Relaxed structures from a DFT study of a vacancy of Hf in HfSiO4 (I41/amd)

They can include metastable forms, forms that only their symmetry keeps from distorting, and reference structures, such as a clean host or a free molecule. Many lattices were held, and may come from another functional. Learned potentials proposed many of the starting structures, and made any amorphous part.

A supercell with the defect (29 Hf, 120 O and 30 Si atoms, charge -2), relaxed in r2SCAN:
179
Lattice="9.8718 3.2906 8.9562 3.2906 -9.8718 -8.9562 -3.2906 9.8718 -8.9562" pbc="T T T"
O -0.039 0.191 -16.468
Si 0.084 1.495 -15.636
O 1.247 -1.748 -15.206
O 1.245 1.58 -14.494
Hf 3.311 1.654 -14.103
O 3.31 -0.431 -13.753
O 0.05 3.716 -13.084
Si 3.302 -1.647 -12.682
Hf 0.012 1.645 -12.675
O 2.075 -4.928 -12.277
O 2.08 1.649 -12.223
O 4.514 1.635 -12.242
O 2.076 -1.613 -11.615
O 4.514 -1.62 -11.603
Si 3.284 -4.93 -11.175
Si 3.303 1.658 -11.164
Hf 0.011 4.935 -11.195
O -0.011 0.427 -10.781
O 6.595 0.418 -10.779
O 6.581 2.84 -10.796
O 0.001 2.855 -10.771
O 3.295 -3.64 -10.159
O 3.298 0.441 -10.096
O 3.284 2.874 -10.099
O 3.272 -6.035 -10.03
Hf 3.288 -1.627 -9.699
Si -0.003 1.638 -9.693
Si 6.584 1.642 -9.708
Hf 3.301 4.951 -9.698
O 1.192 -1.631 -9.295
O 5.367 -1.644 -9.285
O -1.209 4.926 -9.291
O 1.211 4.939 -9.291
O 5.271 4.919 -9.187
O 5.404 -4.902 -8.608
O 1.214 1.636 -8.622
O 7.772 1.6 -8.609
O 5.358 1.656 -8.644
O -1.194 8.198 -8.612
Hf 3.315 -4.946 -8.306
Si 6.584 -1.64 -8.211
Hf 3.296 1.656 -8.207
Si 0.002 4.935 -8.207
Si 6.57 4.933 -8.215
O 3.882 -7.159 -7.774
O 3.286 -2.875 -7.819
O 3.296 -0.437 -7.791
O 3.25 3.719 -7.773
O 3.245 6.167 -7.778
O 6.605 -2.85 -7.128
O 6.559 -0.432 -7.128
O -0.004 3.714 -7.137
O 6.599 3.726 -7.102
O 0.019 6.146 -7.126
O 6.55 6.152 -7.119
Hf 6.602 -4.903 -6.684
Si 3.298 -1.668 -6.73
Hf 0.005 1.643 -6.684
Hf 6.61 1.647 -6.724
Si 3.281 4.943 -6.713
Hf -0.027 8.223 -6.711
O 2.124 -5.068 -6.352
O 4.544 -4.924 -6.288
O 2.095 1.633 -6.315
O 4.527 1.649 -6.344
O 2.068 8.247 -6.307
O 4.5 8.243 -6.308
O 8.618 1.513 -6.249
O 2.079 -1.66 -5.659
O 4.511 -1.687 -5.652
O 8.698 5.083 -5.694
O 8.652 -1.608 -5.648
O 2.077 4.935 -5.623
O 4.508 4.958 -5.647
Si 3.325 1.64 -5.264
Hf 6.591 4.942 -5.252
Si 3.313 -4.966 -5.24
Hf 6.585 -1.632 -5.222
Si 9.866 1.609 -5.232
Hf -0.004 4.917 -5.209
Si 3.285 8.237 -5.229
O 6.617 -3.704 -4.794
O 0.05 0.428 -4.828
O 6.531 0.43 -4.787
O 0.045 2.853 -4.826
O 6.589 2.865 -4.794
O 0.03 7.005 -4.794
O 6.584 7.004 -4.821
O 6.607 -6.136 -4.745
O 3.259 -3.737 -4.171
O 9.821 -3.687 -4.185
O 3.375 0.411 -4.206
O 3.375 2.869 -4.204
O 9.835 2.855 -4.169
O 3.278 7.015 -4.156
O 9.879 0.427 -4.105
O 3.301 9.444 -4.145
Si 6.628 -4.908 -3.691
Hf 3.273 -1.662 -3.749
Hf 9.873 -1.661 -3.727
Si 0.027 1.64 -3.69
Si 6.577 1.649 -3.72
Hf 3.279 4.943 -3.738
Si 6.594 8.213 -3.738
O 1.213 -1.67 -3.351
O 5.352 -1.656 -3.316
O 7.784 -1.613 -3.315
O 1.209 4.94 -3.315
O 5.367 4.937 -3.325
O 7.802 4.929 -3.336
O 1.342 1.647 -2.779
O 5.366 8.182 -2.678
O 7.815 8.174 -2.671
O 5.376 -4.896 -2.65
O 7.823 -4.906 -2.602
O 7.789 1.639 -2.637
O 5.375 1.656 -2.614
Hf 3.257 1.649 -2.367
Hf 9.873 1.639 -2.252
Si 6.584 4.924 -2.253
Hf 10.007 -4.93 -2.159
Si 6.568 -1.633 -2.241
Hf 3.299 8.229 -2.244
O 3.243 -0.425 -1.855
O 3.261 3.726 -1.857
O 3.292 -2.856 -1.835
O 9.842 -2.83 -1.836
O 9.87 -0.411 -1.8
O 3.3 6.152 -1.831
O 6.579 10.183 -1.264
O 6.552 -0.409 -1.168
O 6.575 3.703 -1.174
O 6.593 6.127 -1.162
O 6.573 -2.834 -1.148
Si 3.283 -1.628 -0.761
Si 3.3 4.928 -0.76
Hf 6.588 8.209 -0.75
Si 9.866 -1.64 -0.741
Hf 6.56 1.648 -0.741
O 11.006 -4.907 -0.353
O 4.081 1.655 -0.376
O 8.616 1.646 -0.322
O 4.504 8.215 -0.337
O 1.541 2.045 0.25
O 4.504 -1.61 0.316
O 8.642 -1.636 0.333
O 11.07 -1.628 0.35
O 4.521 4.916 0.313
O 8.648 4.919 0.333
Hf 6.566 -1.648 0.747
Si 9.853 1.644 0.743
Hf 6.576 11.541 0.656
Hf 6.581 4.943 0.757
Si 3.086 1.736 0.886
O 6.509 0.445 1.131
O 6.497 2.845 1.14
O 6.587 9.427 1.121
O 6.579 7.002 1.174
O 9.87 0.427 1.817
O 9.861 2.861 1.815
O 3.189 0.454 1.864
O 3.365 2.899 1.958
Hf 9.882 -1.658 2.235
Si 6.546 1.64 2.238
Si 6.58 8.244 2.23
O 5.378 4.948 2.642
O 7.796 4.917 2.659
O 5.36 1.598 3.337
O 7.792 1.642 3.275
O 7.796 8.238 3.31
Hf 9.871 1.659 3.729
Si 6.58 4.937 3.75
O 9.905 -0.448 4.13
O 6.519 3.686 4.768
Hf 6.6 1.664 5.228
O 8.668 1.627 5.602
O 8.541 4.935 6.068
Si 9.876 1.618 6.716
O 9.886 2.733 7.843
